Relaxed structures: In0.125Ga0.875As/In0.125Ga0.875As0.6875Sb0.3125 on GaAs(001)

Each layer is strained to the substrate's lattice, and an alloy is one quasirandom cell.

A superlattice of the two layers (As42Ga41In7Sb6), relaxed in r2SCAN:
96
Lattice="7.9917 0 0 0 7.9917 0 0 0 35.3472" pbc="T T T"
Ga 3.967 4.038 0.687
Ga 0.02 4.107 0.695
In 0.019 7.875 0.711
Ga 3.964 7.951 0.653
As 5.988 4.126 2.064
As 5.878 7.874 2.142
As 1.997 4.029 2.166
As 2.098 7.978 2.241
Ga 2.008 2.021 3.611
In 5.983 2.022 3.578
Ga 5.954 5.98 3.64
Ga 2.027 5.986 3.65
As 7.985 5.998 5.039
As 0.081 2.002 5.105
As 3.913 2.012 5.125
As 3.993 5.98 5.098
Ga 0.012 4.012 6.497
Ga 3.981 4.001 6.517
Ga 0.011 7.982 6.495
Ga 3.981 7.988 6.513
As 5.997 0.005 7.92
As 2.004 4.007 7.926
As 5.985 3.994 7.907
As 1.99 7.986 7.939
Ga 2.007 2.009 9.343
Ga 5.983 2.008 9.343
Ga 2.006 5.987 9.338
Ga 5.981 5.986 9.338
As 0.001 2.081 10.731
As 0.01 5.915 10.713
As 3.994 1.986 10.796
As 3.98 6.007 10.773
Ga 0.022 4.007 12.22
Ga 3.984 4.009 12.188
Ga 3.977 7.978 12.241
In 0.023 7.985 12.256
As 5.98 4.07 13.583
As 2.026 3.99 13.665
As 5.897 7.905 13.717
As 2.098 0.012 13.806
Ga 5.964 5.947 15.137
Ga 2.032 5.954 15.143
Ga 2.054 2.043 15.181
In 5.955 2.032 15.183
As 0.001 5.906 16.51
As 0.104 2.092 16.625
As 3.999 5.966 16.609
As 3.908 2.007 16.769
Ga 0.021 4.032 18.077
Ga 3.99 4.045 18.109
Ga 3.971 7.929 18.093
In 0.029 7.961 18.098
As 6 4.022 19.507
As 2.007 4.058 19.528
As 2.101 7.933 19.65
As 5.898 7.955 19.582
Ga 2.092 2.04 20.896
Ga 5.925 2.007 20.904
Ga 5.98 5.971 21.022
Ga 2.016 5.948 21.089
Sb 0.021 2.004 22.433
As 4.002 2.039 22.383
As 7.972 5.95 22.484
As 4.021 5.959 22.5
Ga 3.982 0.052 23.804
Ga 4.057 3.946 23.907
Ga 0.042 7.894 23.929
Ga 7.928 4.05 24.031
Sb 5.971 0.096 25.434
As 5.947 3.889 25.429
Sb 2.049 0.012 25.548
Sb 2.048 3.995 25.544
In 5.868 5.898 27.024
Ga 5.974 2.087 27.097
Ga 2.001 2.016 27.21
Ga 2.144 5.994 27.153
As 4.015 2.008 28.622
As 7.954 2.107 28.562
Sb 0.06 5.915 28.641
As 3.952 5.997 28.737
Ga 4 0.021 30.114
Ga 3.982 3.982 30.09
In 7.963 0.124 30.226
Ga 0.003 3.897 30.224
As 2.051 3.948 31.58
As 5.929 3.979 31.574
As 2.12 0.026 31.67
As 5.848 0.003 31.705
Ga 2.033 5.955 33.011
Ga 2.147 2.018 33.065
Ga 5.83 2.031 33.053
Ga 5.94 5.947 33.07
As 0.017 5.905 34.395
Sb 7.983 2.074 34.469
As 3.957 5.971 34.534
As 3.99 2.017 34.644
